Relaxed point defects in CuLiO2La2Se2 (P4/nmm)

Each is one defect in a periodic cell, named by the atoms that it adds and removes. Nearby atoms may have rearranged, and its site needn't be the most stable one. Unless it was free, the lattice is the bulk crystal's, which may come from another functional.

One La vacancy (Cu16La31Li16O32Se32, charge -3), loosely relaxed in r2SCAN:
127
Lattice="8.148 8.148 0 -8.148 8.148 0 0 0 17.8973" pbc="T T T"
Cu -0.993 1.032 0.005
Cu -5.058 5.117 0.011
Cu -1.048 5.07 0.013
Cu 3.099 5.077 0.01
Cu 1.021 7.104 0.016
Cu -5.108 9.171 0.004
Cu -1.029 9.164 0.03
Cu 3.068 9.166 0.03
Cu 1.018 11.209 0.017
Cu -1.049 13.265 0.01
Se 1.021 5.08 1.495
Se -7.125 9.157 1.506
Se -3.057 9.162 1.496
Se 1.022 9.158 1.507
Se 5.098 9.163 1.494
Se 1.02 13.236 1.501
Se -3.054 5.09 1.55
Se -3.053 13.238 1.552
La -1.016 3.05 3.144
La -5.091 7.126 3.144
La -1.019 7.124 3.148
La 3.059 7.125 3.146
La -5.091 11.197 3.141
La -1.019 11.199 3.148
La 3.06 11.2 3.145
La -1.017 15.274 3.145
O 1.021 3.052 4.388
O -1.015 5.087 4.39
O 3.054 5.087 4.392
O -3.055 7.127 4.39
O 1.021 7.125 4.384
O 5.094 7.127 4.39
O -5.091 9.163 4.389
O -1.017 9.162 4.387
O 3.057 9.163 4.387
O 7.132 9.163 4.388
O -3.056 11.198 4.391
O 1.021 11.199 4.386
O 5.095 11.198 4.391
O -1.016 13.237 4.391
O 3.056 13.237 4.392
O 1.021 15.273 4.386
La -3.052 5.09 5.602
La 1.018 5.092 5.607
La -7.129 9.161 5.602
La -3.052 9.161 5.604
La 1.019 9.161 5.6
La 5.094 9.161 5.604
La -3.053 13.238 5.602
La 1.019 13.236 5.604
Se -1.02 3.054 7.38
Se -5.087 7.124 7.38
Se -1.017 7.128 7.372
Se 3.056 7.129 7.371
Se -5.089 11.204 7.379
Se -1.016 11.199 7.371
Se 3.057 11.199 7.371
Se -1.02 15.274 7.38
Li 1.02 3.063 8.944
Li -1.018 5.096 8.942
Li 3.057 5.096 8.941
Li -3.048 7.126 8.947
Li 1.02 7.136 8.938
Li 5.088 7.127 8.947
Li -5.081 9.164 8.939
Li -1.008 9.164 8.935
Li 3.048 9.164 8.935
Li 7.12 9.164 8.941
Li -3.049 11.201 8.946
Li 1.02 11.192 8.939
Li 5.088 11.201 8.947
Li -1.018 13.232 8.942
Li 3.057 13.232 8.942
Li 1.02 15.265 8.944
Se 1.02 5.124 10.42
Se -7.127 9.164 10.418
Se -3.021 9.165 10.423
Se 5.058 9.163 10.424
Se -3.056 13.238 10.449
Se 1.019 13.205 10.42
Se -3.055 5.089 10.45
Se 1.02 9.163 10.46
La -0.976 3.016 12.332
La 3.015 3.019 12.333
La -1.028 7.111 12.324
La 3.069 7.112 12.332
La -5.133 7.166 12.334
La -1.029 11.219 12.327
La 3.068 11.22 12.326
La -0.978 15.315 12.335
O 1.019 3.246 13.346
O -4.898 9.167 13.344
O 6.937 9.166 13.345
O 1.018 15.087 13.345
O -3.079 3.079 13.541
O -5.068 5.068 13.545
O -1.041 5.115 13.544
O 3.079 5.114 13.546
O -3.03 7.107 13.54
O 1.018 7.127 13.527
O 5.069 7.107 13.544
O -1.021 9.165 13.525
O 3.059 9.167 13.526
O -3.031 11.224 13.542
O 1.019 11.206 13.528
O -1.041 13.216 13.546
La 1.019 5.004 14.726
La -3.144 9.166 14.731
La 1.019 9.166 14.732
La 5.181 9.167 14.729
La 1.019 13.332 14.725
La -3.056 5.094 14.76
La 5.092 5.093 14.759
Se -1.03 3.066 16.469
Se 3.06 3.065 16.475
Se -5.083 7.123 16.475
Se -1.01 7.133 16.485
Se 3.048 7.136 16.485
Se 7.124 7.127 16.477
Se -1.012 11.198 16.487
Se 3.05 11.201 16.487
Cu 1.009 3.01 17.875
Cu -3.036 3.09 17.893
Cu -7.125 7.13 17.881
Cu -3.069 7.089 17.891
Cu 5.108 7.085 17.89
Cu -3.076 11.237 17.891

One interstitial O atom (Cu16La32Li16O33Se32, charge -2), loosely relaxed in r2SCAN:
129
Lattice="8.148 8.148 0 -8.148 8.148 0 0 0 17.8973" pbc="T T T"
Cu -1.014 1.022 0.017
Cu -3.055 3.066 0.001
Cu -5.086 5.095 0.021
Cu -1.024 5.093 0.02
Cu 3.062 5.096 0.02
Cu -3.053 7.127 0
Cu 5.091 7.128 0.001
Cu -5.098 9.164 0.017
Cu -1.026 9.171 0.007
Cu 3.063 9.166 0.008
Cu -3.048 11.214 0
Cu -1.024 13.24 0.019
Se 1.018 9.168 1.449
Se 1.018 1.021 1.474
Se -3.054 5.097 1.469
Se 1.019 5.096 1.461
Se 5.094 5.096 1.469
Se -3.053 9.169 1.46
Se 5.091 9.17 1.461
Se 1.018 13.243 1.46
La -1.006 3.044 3.198
La 3.044 3.043 3.198
La -5.104 7.145 3.199
La -1.022 7.128 3.159
La 3.059 7.13 3.16
La 7.142 7.145 3.202
La -1.02 11.208 3.162
La 3.059 11.207 3.158
O 1.019 3.102 4.392
O -1.012 5.109 4.369
O 3.049 5.109 4.37
O -3.041 7.136 4.367
O 1.018 7.141 4.379
O 5.077 7.138 4.367
O -5.048 9.168 4.394
O -1.008 9.167 4.381
O 3.045 9.169 4.385
O 7.086 9.169 4.393
O -3.04 11.199 4.369
O 1.02 11.194 4.383
O 5.077 11.199 4.37
O -1.01 13.227 4.368
O 3.049 13.226 4.37
O 1.02 15.235 4.391
La -3.054 5.096 5.611
La 1.017 5.104 5.617
La 5.096 5.097 5.609
La -3.046 9.166 5.614
La 1.016 9.166 5.631
La 5.085 9.165 5.615
La 1.017 13.236 5.615
La 1.017 1.018 5.746
Se -1.166 3.203 7.338
Se 3.203 3.203 7.338
Se -4.946 6.983 7.338
Se 6.983 6.983 7.339
Se -0.991 7.158 7.421
Se 3.032 7.154 7.423
Se -0.994 11.18 7.423
Se 3.028 11.177 7.419
O 1.019 1.02 7.954
Li -0.724 1.019 8.691
Li 1.019 2.762 8.69
Li -7.13 7.425 8.688
Li -5.386 9.166 8.692
Li -3.055 3.053 8.957
Li -1.015 5.093 8.954
Li 3.052 5.092 8.956
Li -3.057 7.134 8.957
Li 1.019 7.126 8.967
Li 5.095 7.134 8.959
Li -1.022 9.167 8.965
Li 3.059 9.167 8.965
Li -3.057 11.201 8.959
Li 1.018 11.207 8.967
Li -1.014 13.243 8.956
Li 3.052 13.241 8.954
Se -3.056 5.094 10.527
Se 1.018 5.065 10.484
Se 5.092 5.094 10.528
Se -3.084 9.169 10.485
Se 1.019 9.167 10.514
Se 5.121 9.169 10.484
Se 1.019 13.269 10.484
Se 1.018 1.018 10.885
La -0.995 3.037 12.291
La 3.032 3.037 12.292
La -1.022 7.123 12.275
La 3.06 7.122 12.277
La -5.113 7.151 12.292
La 7.148 7.152 12.292
La -1.022 11.211 12.276
La 3.059 11.211 12.276
O -1.018 5.099 13.514
O 3.056 5.098 13.515
O -3.048 7.132 13.512
O 1.018 7.135 13.503
O 5.086 7.133 13.514
O -1.015 9.167 13.503
O 3.052 9.167 13.503
O -3.05 11.202 13.512
O 1.018 11.199 13.505
O 5.087 11.203 13.511
O -1.018 13.236 13.514
O 3.056 13.236 13.513
O 1.018 3.08 13.575
O -5.067 9.168 13.575
O 7.105 9.169 13.575
O 1.018 15.255 13.572
La 1.02 1.019 14.738
La -3.056 5.094 14.724
La 1.019 5.103 14.74
La 5.093 5.094 14.723
La -3.046 9.167 14.745
La 1.019 9.166 14.722
La 5.083 9.169 14.744
La 1.019 13.234 14.738
Se -1.023 3.062 16.44
Se 3.062 3.061 16.443
Se -5.086 7.125 16.44
Se -1.015 7.133 16.431
Se 3.057 7.132 16.43
Se 7.126 7.126 16.442
Se -1.015 11.205 16.428
Se 3.056 11.204 16.432
Cu 1.018 3.052 17.894
Cu -7.126 7.14 17.893
Cu 1.023 7.123 17.886
Cu 1.019 11.215 17.887

One interstitial Se atom (Cu16La32Li16O32Se33, charge -2), relaxed in r2SCAN:
129
Lattice="8.148 8.148 0 -8.148 8.148 0 0 0 17.8973" pbc="T T T"
Cu -1.015 1.029 0.005
Cu -5.083 5.084 0.015
Cu -1.029 5.11 0.015
Cu 3.066 5.112 0.016
Cu -5.098 9.168 0.005
Cu -1.008 9.176 0.009
Cu 3.046 9.172 0.007
Cu -1.027 13.233 0.015
Se 1.019 5.101 1.441
Se -3.048 9.167 1.441
Se 5.084 9.166 1.443
Se 1.018 13.233 1.442
Se 1.018 1.019 1.458
Se -3.055 5.092 1.463
Se 5.093 5.094 1.464
Se 1.019 9.167 1.455
La -1.02 3.056 3.127
La 3.055 3.055 3.127
La -5.092 7.128 3.127
La -1.011 7.137 3.117
La 3.046 7.136 3.118
La 7.128 7.127 3.127
La -1.012 11.194 3.118
La 3.047 11.195 3.118
O 1.017 3.08 4.339
O -1.002 5.108 4.306
O 3.038 5.108 4.306
O -3.04 7.146 4.305
O 5.075 7.145 4.305
O -5.067 9.165 4.34
O 7.102 9.165 4.34
O -3.041 11.185 4.305
O 5.076 11.186 4.306
O -1.003 13.223 4.306
O 3.039 13.223 4.306
O 1.017 15.251 4.338
O 1.017 7.142 4.355
O -1.008 9.166 4.356
O 3.043 9.166 4.357
O 1.018 11.19 4.354
La -3.056 5.092 5.545
La 5.09 5.09 5.545
La 1.017 1.017 5.577
La 1.018 5.107 5.559
La -3.041 9.165 5.561
La 1.017 9.166 5.601
La 5.077 9.165 5.56
La 1.018 13.224 5.557
Se -1.229 3.265 7.267
Se 3.263 3.264 7.269
Se -4.876 6.912 7.266
Se 6.917 6.916 7.262
Se -0.984 7.164 7.386
Se 3.023 7.16 7.386
Se -0.989 11.171 7.386
Se 3.021 11.169 7.386
Se -7.134 9.155 8.452
Li 1.022 3.274 8.696
Li -4.868 9.165 8.691
Li 6.897 9.159 8.685
Li 1.015 15.038 8.675
Li -3.088 3.099 8.943
Li -5.048 5.058 8.941
Li -1.061 5.125 8.939
Li 3.098 5.125 8.941
Li -3.021 7.085 8.943
Li 1.019 7.136 8.944
Li 5.058 7.083 8.942
Li -1.012 9.167 8.942
Li 3.049 9.165 8.941
Li -3.025 11.247 8.944
Li 1.017 11.198 8.943
Li -1.066 13.207 8.94
Se -3.055 5.092 10.544
Se 1.019 5.084 10.475
Se 5.092 5.093 10.547
Se -3.065 9.168 10.474
Se 1.019 9.167 10.507
Se 5.103 9.166 10.473
Se 1.017 13.252 10.474
Se 1.023 1.029 11.464
La -1.025 7.126 12.295
La 3.065 7.126 12.294
La -1.025 11.216 12.294
La 3.066 11.216 12.294
La -0.996 3.041 12.368
La 3.039 3.04 12.37
La -5.11 7.155 12.366
La 7.152 7.156 12.366
O -1.02 5.121 13.545
O 3.061 5.121 13.546
O -3.031 7.131 13.543
O 1.02 7.144 13.503
O 5.072 7.132 13.542
O -1.006 9.171 13.503
O 3.047 9.171 13.503
O -3.03 11.211 13.545
O 1.02 11.199 13.502
O 5.071 11.211 13.542
O -1.019 13.223 13.543
O 3.06 13.222 13.543
O 1.02 3.165 13.693
O -4.988 9.17 13.694
O 7.029 9.171 13.69
O 1.02 15.18 13.688
La 1.021 1.024 14.706
La -3.054 5.097 14.749
La 5.095 5.098 14.75
La 1.02 9.172 14.713
La 1.02 5.14 14.799
La -3.01 9.171 14.798
La 5.052 9.172 14.796
La 1.02 13.204 14.797
Se -1.006 7.145 16.443
Se 3.049 7.143 16.44
Se -1.007 11.199 16.44
Se 3.047 11.199 16.439
Se -1.033 3.076 16.462
Se 3.073 3.076 16.464
Se -5.076 7.119 16.462
Se 7.117 7.12 16.464
Cu 1.017 3.05 17.88
Cu -7.124 7.136 17.881
Cu -3.041 7.118 17.892
Cu 1.023 7.141 17.887
Cu 5.081 7.121 17.892
Cu -3.038 11.215 17.893
Cu 1.02 11.194 17.887
Cu 5.08 11.213 17.892

One interstitial Se atom (Cu16La32Li16O32Se33, charge -1, atomic moments summing to 0.6 μB), relaxed in r2SCAN:
129
Lattice="8.148 8.148 0 -8.148 8.148 0 0 0 17.8973" pbc="T T T"
Cu -1.011 1.03 0.009
Cu -5.085 5.088 0.015
Cu -1.028 5.107 0.015
Cu 3.062 5.109 0.017
Cu -5.102 9.166 0.01
Cu -1.018 9.176 0.004
Cu 3.055 9.171 0.004
Cu -1.026 13.235 0.016
Se 1.017 5.092 1.444
Se -3.056 9.165 1.444
Se 1.018 9.166 1.441
Se 5.093 9.167 1.444
Se 1.018 13.241 1.444
Se 1.018 1.018 1.464
Se -3.056 5.092 1.457
Se 5.092 5.092 1.458
La -1.012 3.05 3.136
La 3.049 3.05 3.137
La -5.098 7.134 3.135
La -1.012 7.136 3.102
La 3.047 7.136 3.103
La 7.136 7.136 3.133
La -1.012 11.196 3.103
La 3.048 11.197 3.104
O -1.005 5.108 4.307
O 3.04 5.108 4.305
O -3.041 7.143 4.306
O 1.017 7.142 4.343
O 5.078 7.144 4.303
O -1.007 9.165 4.344
O 3.043 9.166 4.342
O -3.041 11.189 4.304
O 1.018 11.191 4.341
O 5.078 11.188 4.305
O -1.005 13.226 4.305
O 3.041 13.226 4.306
O 1.018 3.057 4.364
O -5.089 9.165 4.364
O 7.128 9.165 4.367
O 1.018 15.274 4.364
La -3.056 5.09 5.544
La 1.019 5.113 5.548
La 5.09 5.092 5.541
La 5.068 9.166 5.549
La 1.018 13.216 5.548
La -7.126 9.167 5.618
La -3.034 9.167 5.55
La 1.019 9.168 5.583
Se -1.185 3.222 7.259
Se 3.224 3.224 7.259
Se -4.925 6.962 7.258
Se 6.96 6.96 7.256
Se -0.995 7.153 7.387
Se 3.033 7.15 7.383
Se -0.998 11.183 7.383
Se 3.032 11.18 7.388
Li 1.019 3.321 8.64
Li -4.824 9.167 8.636
Li 6.858 9.165 8.633
Li 1.018 15.005 8.635
Se -7.131 9.162 8.757
Li -3.082 3.098 8.944
Li -5.05 5.066 8.941
Li -1.06 5.12 8.941
Li 3.098 5.12 8.941
Li -3.029 7.088 8.944
Li 1.019 7.131 8.944
Li 5.065 7.086 8.944
Li -1.017 9.168 8.941
Li 3.053 9.165 8.94
Li -3.029 11.246 8.944
Li 1.017 11.202 8.943
Li -1.062 13.213 8.941
Se -3.055 5.093 10.537
Se 1.02 5.068 10.472
Se 5.093 5.094 10.537
Se -3.082 9.169 10.471
Se 1.018 9.167 10.507
Se 5.12 9.166 10.47
Se 1.017 13.267 10.471
Se 1.02 1.025 11.374
La -1.023 7.129 12.304
La 3.063 7.129 12.303
La -1.023 11.21 12.303
La 3.064 11.211 12.302
La -1.017 3.058 12.368
La 3.058 3.058 12.368
La -5.091 7.135 12.367
La 7.131 7.134 12.367
O -1.019 5.115 13.549
O -3.036 7.13 13.548
O 1.02 7.139 13.511
O 5.075 7.13 13.549
O -1.01 9.17 13.513
O 3.051 9.17 13.512
O -3.035 11.21 13.549
O 1.02 11.201 13.509
O 5.075 11.21 13.548
O -1.019 13.225 13.549
O 3.059 13.225 13.548
O 3.059 5.115 13.551
O 1.02 3.121 13.66
O -5.031 9.17 13.661
O 7.071 9.17 13.66
O 1.02 15.219 13.658
La 1.02 9.171 14.731
La 1.02 1.022 14.775
La -3.054 5.096 14.766
La 1.02 5.124 14.796
La 5.094 5.096 14.767
La -3.026 9.17 14.792
La 5.067 9.17 14.791
La 1.02 13.216 14.794
Se -1.011 7.142 16.438
Se 3.05 7.14 16.438
Se -1.01 11.202 16.437
Se 3.05 11.201 16.438
Se -1.027 3.071 16.456
Se 3.069 3.069 16.462
Se -5.08 7.122 16.455
Se 7.121 7.124 16.462
Cu 1.017 3.047 17.885
Cu -3.064 3.063 17.891
Cu -7.123 7.138 17.885
Cu -3.044 7.119 17.891
Cu 1.022 7.131 17.882
Cu 5.082 7.122 17.893
Cu -3.04 11.212 17.894
Cu 1.02 11.203 17.882

One interstitial Li atom (Cu16La32Li17O32Se32, charge +1), loosely relaxed in r2SCAN:
129
Lattice="8.148 8.148 0 -8.148 8.148 0 0 0 17.8973" pbc="T T T"
Cu -1.01 5.112 0.014
Cu 3.03 5.114 0.012
Cu 1.019 7.149 0.004
Cu -1.001 9.164 0.022
Cu 3.035 9.163 0.024
Cu 1.016 11.182 0.007
Cu -1.013 13.216 0.014
Cu 3.035 13.217 0.012
Se -7.123 9.169 1.187
Se -3.061 5.089 1.465
Se 1.014 5.12 1.514
Se 5.085 5.085 1.465
Se -3.029 9.162 1.51
Se 1.016 9.164 1.503
Se 5.063 9.16 1.506
Se 1.012 13.212 1.509
La -1.061 3.099 3.135
La 3.088 3.088 3.144
La -5.05 7.088 3.137
La 7.075 7.074 3.129
La -1.009 7.142 3.174
La 3.04 7.136 3.175
La -1.012 11.187 3.177
La 3.042 11.192 3.176
Li 0.969 0.978 3.478
O -0.919 1.014 4.33
O -7.134 7.231 4.33
O 1.016 2.952 4.353
O -3.046 3.053 4.397
O -5.096 5.103 4.399
O -1.02 5.084 4.401
O 3.053 5.08 4.401
O -3.065 7.129 4.401
O 1.016 7.122 4.411
O 5.098 7.124 4.398
O -5.194 9.163 4.357
O -1.026 9.165 4.414
O 3.063 9.165 4.41
O -3.068 11.2 4.4
O 1.016 11.211 4.409
O -1.024 13.247 4.4
La -3.059 5.089 5.634
La 1.018 5.067 5.599
La 5.086 5.086 5.637
La -3.081 9.166 5.601
La 1.02 9.168 5.637
La 5.119 9.165 5.595
La 1.015 13.267 5.594
La 1.028 1.026 5.912
Se -1.004 3.041 7.414
Se 3.04 3.04 7.416
Se -5.107 7.142 7.414
Se -1.027 7.12 7.392
Se 3.063 7.121 7.39
Se -1.026 11.212 7.391
Se 3.064 11.211 7.389
Se -1.001 15.293 7.408
Li 1.019 7.129 8.944
Li -1.018 9.167 8.941
Li 3.057 9.167 8.939
Li 1.02 11.205 8.943
Li 1.018 3.072 9.003
Li -1.015 5.101 8.959
Li 3.053 5.102 8.959
Li -3.046 7.131 8.962
Li 5.085 7.133 8.958
Li -5.075 9.165 8.999
Li 7.112 9.165 8.995
Li -3.045 11.201 8.962
Li 5.083 11.199 8.96
Li -1.014 13.233 8.956
Li 3.052 13.23 8.958
Li 1.018 15.259 9
Se 1.017 1.016 10.493
Se -3.055 5.091 10.481
Se 1.019 5.101 10.496
Se 5.094 5.094 10.481
Se -3.047 9.166 10.495
Se 1.019 9.166 10.476
Se 5.085 9.166 10.495
Se 1.019 13.233 10.497
La -1.02 3.052 12.3
La -5.092 7.131 12.298
La -1.021 7.129 12.286
La 3.059 7.132 12.286
La 7.127 7.132 12.3
La -5.091 11.201 12.297
La -1.02 11.202 12.284
La 3.058 11.202 12.287
O -1.016 1.018 13.524
O 1.019 3.054 13.52
O -1.017 5.094 13.509
O 3.054 5.094 13.509
O -7.13 7.129 13.52
O -3.055 7.129 13.508
O 1.019 7.131 13.506
O 5.09 7.129 13.511
O -5.095 9.166 13.521
O -1.015 9.166 13.508
O 3.051 9.166 13.51
O -3.054 11.203 13.508
O 1.018 11.2 13.507
O 5.091 11.203 13.511
O -1.017 13.238 13.509
O 3.053 13.239 13.51
La 1.018 1.018 14.749
La -3.056 5.093 14.733
La 1.018 5.099 14.731
La 5.092 5.092 14.734
La -3.049 9.165 14.726
La 1.018 9.165 14.735
La 5.085 9.167 14.729
La 1.018 13.233 14.732
Se -1.037 3.071 16.432
Se 3.076 3.077 16.428
Se -5.077 7.109 16.43
Se -1.012 7.133 16.443
Se 3.046 7.135 16.442
Se 7.108 7.107 16.429
Se -1.01 11.195 16.443
Se 3.046 11.195 16.444
Cu 1.018 3.254 17.814
Cu -4.899 9.166 17.829
Cu 6.947 9.16 17.839
Cu 1.013 15.085 17.816
Cu -3.036 7.139 17.885
Cu 5.07 7.134 17.887
Cu -3.036 11.179 17.885
Cu 5.072 11.186 17.887

One interstitial La atom (Cu16La33Li16O32Se32, charge +3), relaxed in r2SCAN:
129
Lattice="8.148 8.148 0 -8.148 8.148 0 0 0 17.8973" pbc="T T T"
Cu -5.074 9.166 0.014
Cu 7.11 9.168 0.013
Se -3.056 5.093 1.398
Se 1.019 5.134 1.432
Se 5.093 5.093 1.398
Se -3.014 9.168 1.433
Se 5.052 9.166 1.434
Se 1.018 13.201 1.433
Se 1.018 1.019 1.463
Se 1.019 9.168 1.475
La -1.11 3.148 2.956
La 3.149 3.148 2.96
La -4.998 7.037 2.96
La 7.037 7.037 2.959
La -1.007 7.14 3.089
La 3.044 7.14 3.09
La -1.007 11.194 3.09
La 3.045 11.194 3.091
O 1.019 3.144 4.131
O -5.003 9.167 4.134
O 7.042 9.167 4.132
O 1.019 15.189 4.132
O -3.056 3.069 4.331
O -5.079 5.093 4.333
O -1.031 5.093 4.332
O 3.069 5.093 4.332
O -3.054 7.117 4.332
O 1.018 7.131 4.347
O 5.092 7.117 4.331
O -1.017 9.167 4.348
O 3.054 9.167 4.349
O -3.054 11.217 4.331
O 1.018 11.203 4.348
O -1.031 13.241 4.333
La 1.019 1.019 4.835
La -3.055 5.092 5.544
La 1.019 5.111 5.493
La 5.092 5.093 5.544
La -3.035 9.168 5.495
La 5.073 9.167 5.493
La 1.019 13.222 5.494
La 1.018 9.167 5.577
Se -1.032 7.118 7.368
Se 3.071 7.116 7.369
Se -1.033 11.22 7.369
Se 3.071 11.219 7.369
Se -1.01 3.052 7.516
Se 3.049 3.053 7.514
Se -5.099 7.136 7.515
Se 7.138 7.139 7.51
La 1.02 1.021 7.804
Li 1.019 7.171 8.933
Li -0.979 9.169 8.93
Li 3.017 9.168 8.93
Li 1.019 11.166 8.934
Li -1.037 5.195 9.022
Li 3.075 5.194 9.022
Li -2.953 7.112 9.027
Li 4.991 7.111 9.026
Li -2.952 11.226 9.026
Li 4.99 11.226 9.028
Li -1.037 13.144 9.021
Li 3.075 13.143 9.022
Li 1.016 3.425 9.215
Li -4.715 9.17 9.202
Li 6.752 9.171 9.2
Li 1.021 14.911 9.212
Se -3.055 5.094 10.531
Se 5.093 5.094 10.53
Se 1.019 9.167 10.508
Se 1.019 1.02 10.564
Se 1.02 5.237 10.606
Se -2.913 9.17 10.606
Se 4.951 9.168 10.608
Se 1.018 13.101 10.607
La -1.051 3.09 12.391
La 3.089 3.089 12.389
La -5.06 7.1 12.39
La -1.004 7.146 12.372
La 3.042 7.145 12.372
La 7.097 7.099 12.39
La -1.004 11.191 12.371
La 3.042 11.191 12.372
O -1.021 1.021 13.54
O 1.019 3.061 13.539
O -7.129 7.129 13.539
O -5.089 9.169 13.541
O -3.055 3.063 13.581
O -5.087 5.096 13.582
O -1.023 5.094 13.582
O 3.061 5.093 13.582
O -3.056 7.127 13.581
O 1.019 7.133 13.581
O 5.094 7.126 13.581
O -1.015 9.169 13.583
O 3.053 9.168 13.583
O -3.056 11.211 13.581
O 1.018 11.203 13.581
O -1.023 13.243 13.582
La 1.018 1.021 14.765
La -3.055 5.095 14.82
La 1.019 5.096 14.799
La 5.093 5.095 14.82
La -3.052 9.169 14.798
La 1.019 9.168 14.816
La 5.09 9.168 14.797
La 1.018 13.241 14.8
Se -1.01 7.139 16.43
Se 3.048 7.138 16.431
Se -1.01 11.197 16.431
Se 3.049 11.197 16.43
Se -1.011 3.049 16.461
Se 3.048 3.047 16.461
Se -5.1 7.139 16.462
Se 7.138 7.139 16.461
Cu -3.032 7.154 17.846
Cu 5.069 7.155 17.846
Cu -3.032 11.181 17.846
Cu 5.07 11.179 17.847
Cu 1.018 3.075 17.893
Cu -0.997 5.118 17.862
Cu 3.033 5.118 17.861
Cu 1.019 7.165 17.874
Cu -0.983 9.168 17.888
Cu 3.023 9.168 17.888
Cu 1.02 11.172 17.874
Cu -0.996 13.217 17.862
Cu 3.032 13.217 17.862
Cu 1.019 15.259 17.892

One interstitial La atom (Cu16La33Li16O32Se32, charge +2, atomic moments summing to 0.6 μB), loosely relaxed in r2SCAN:
129
Lattice="8.148 8.148 0 -8.148 8.148 0 0 0 17.8973" pbc="T T T"
Cu -5.064 9.165 0.016
Cu 7.099 9.169 0.016
Se 1.018 1.019 1.448
Se -3.056 5.093 1.387
Se 1.019 5.144 1.431
Se 5.093 5.093 1.387
Se -3 9.168 1.423
Se 5.038 9.167 1.426
Se 1.018 13.191 1.432
Se 1.02 9.168 1.482
La -1.124 3.157 2.969
La -4.986 7.031 2.968
La 7.024 7.03 2.968
La -4.987 11.304 2.969
La -1.007 7.144 3.118
La 3.044 7.144 3.12
La -1.007 11.191 3.12
La 3.044 11.192 3.12
O 1.02 3.162 4.115
O -4.954 9.168 4.092
O 6.992 9.166 4.092
O 1.017 15.173 4.114
O -3.06 3.078 4.344
O -5.078 5.091 4.343
O -1.032 5.097 4.343
O 3.069 5.097 4.344
O -3.051 7.11 4.343
O 5.089 7.11 4.344
O -3.051 11.225 4.345
O -1.032 13.238 4.345
O 1.018 7.133 4.368
O -1.023 9.167 4.37
O 3.06 9.168 4.37
O 1.018 11.203 4.369
La 1.019 1.019 4.793
La 1.017 5.1 5.515
La -3.072 9.166 5.515
La 5.108 9.169 5.514
La 1.02 13.235 5.515
La -3.056 5.094 5.578
La 5.092 5.093 5.575
La 1.019 9.168 5.603
Se -1.026 7.129 7.384
Se 3.066 7.124 7.384
Se -1.029 11.21 7.384
Se 3.063 11.206 7.385
Se -1.048 3.126 7.538
Se 3.073 3.112 7.531
Se -5.063 7.065 7.539
Se -1.035 15.225 7.529
La 1.019 1.022 7.619
Li 1.019 7.164 8.94
Li -0.992 9.169 8.938
Li 3.029 9.167 8.938
Li 1.018 11.172 8.941
Li -1.042 5.191 9.034
Li 3.076 5.186 9.03
Li -2.978 7.106 9.028
Li 5.019 7.11 9.022
Li -2.981 11.226 9.023
Li 5.015 11.23 9.027
Li -1.038 13.15 9.029
Li 3.08 13.146 9.033
Li 1.01 3.38 9.21
Li -4.809 9.158 9.21
Li 6.847 9.179 9.209
Li 1.028 14.958 9.208
Se 1.019 1.021 10.526
Se 1.019 9.167 10.515
Se -3.056 5.093 10.565
Se 5.093 5.094 10.555
Se 1.02 5.223 10.611
Se -2.94 9.169 10.598
Se 4.978 9.167 10.597
Se 1.018 13.115 10.611
La -1.044 3.08 12.375
La -5.065 7.108 12.375
La -1.008 7.143 12.361
La 3.047 7.142 12.36
La 7.105 7.108 12.375
La -5.065 11.228 12.375
La -1.008 11.193 12.36
La 3.046 11.193 12.36
O -1.018 1.02 13.544
O 1.019 3.058 13.54
O -7.129 7.131 13.541
O -5.091 9.168 13.544
O -3.053 3.06 13.576
O -5.089 5.096 13.576
O -1.021 5.092 13.576
O 3.06 5.092 13.576
O -3.057 7.128 13.577
O 1.019 7.133 13.571
O 5.095 7.127 13.575
O -1.016 9.168 13.573
O 3.054 9.168 13.573
O -3.057 11.209 13.576
O 1.019 11.203 13.572
O -1.021 13.244 13.575
La 1.019 1.021 14.766
La -3.055 5.094 14.806
La 1.019 5.096 14.789
La 5.094 5.094 14.806
La -3.053 9.168 14.789
La 1.019 9.168 14.801
La 5.091 9.167 14.788
La 1.019 13.241 14.789
Se -1.005 7.141 16.42
Se 3.046 7.139 16.421
Se -1.007 11.198 16.421
Se 3.044 11.196 16.42
Se 3.049 3.049 16.46
Se -1.011 3.051 16.458
Se -5.099 7.137 16.459
Se 7.138 7.139 16.459
Cu -3.024 7.157 17.837
Cu 5.063 7.158 17.838
Cu -3.024 11.178 17.837
Cu 5.064 11.175 17.837
Cu 1.018 3.088 17.895
Cu -0.991 5.125 17.86
Cu 3.028 5.126 17.86
Cu 1.02 7.171 17.875
Cu -0.974 9.169 17.885
Cu 3.014 9.168 17.885
Cu 1.02 11.165 17.875
Cu -0.99 13.211 17.86
Cu 3.026 13.21 17.86
Cu 1.02 15.246 17.894
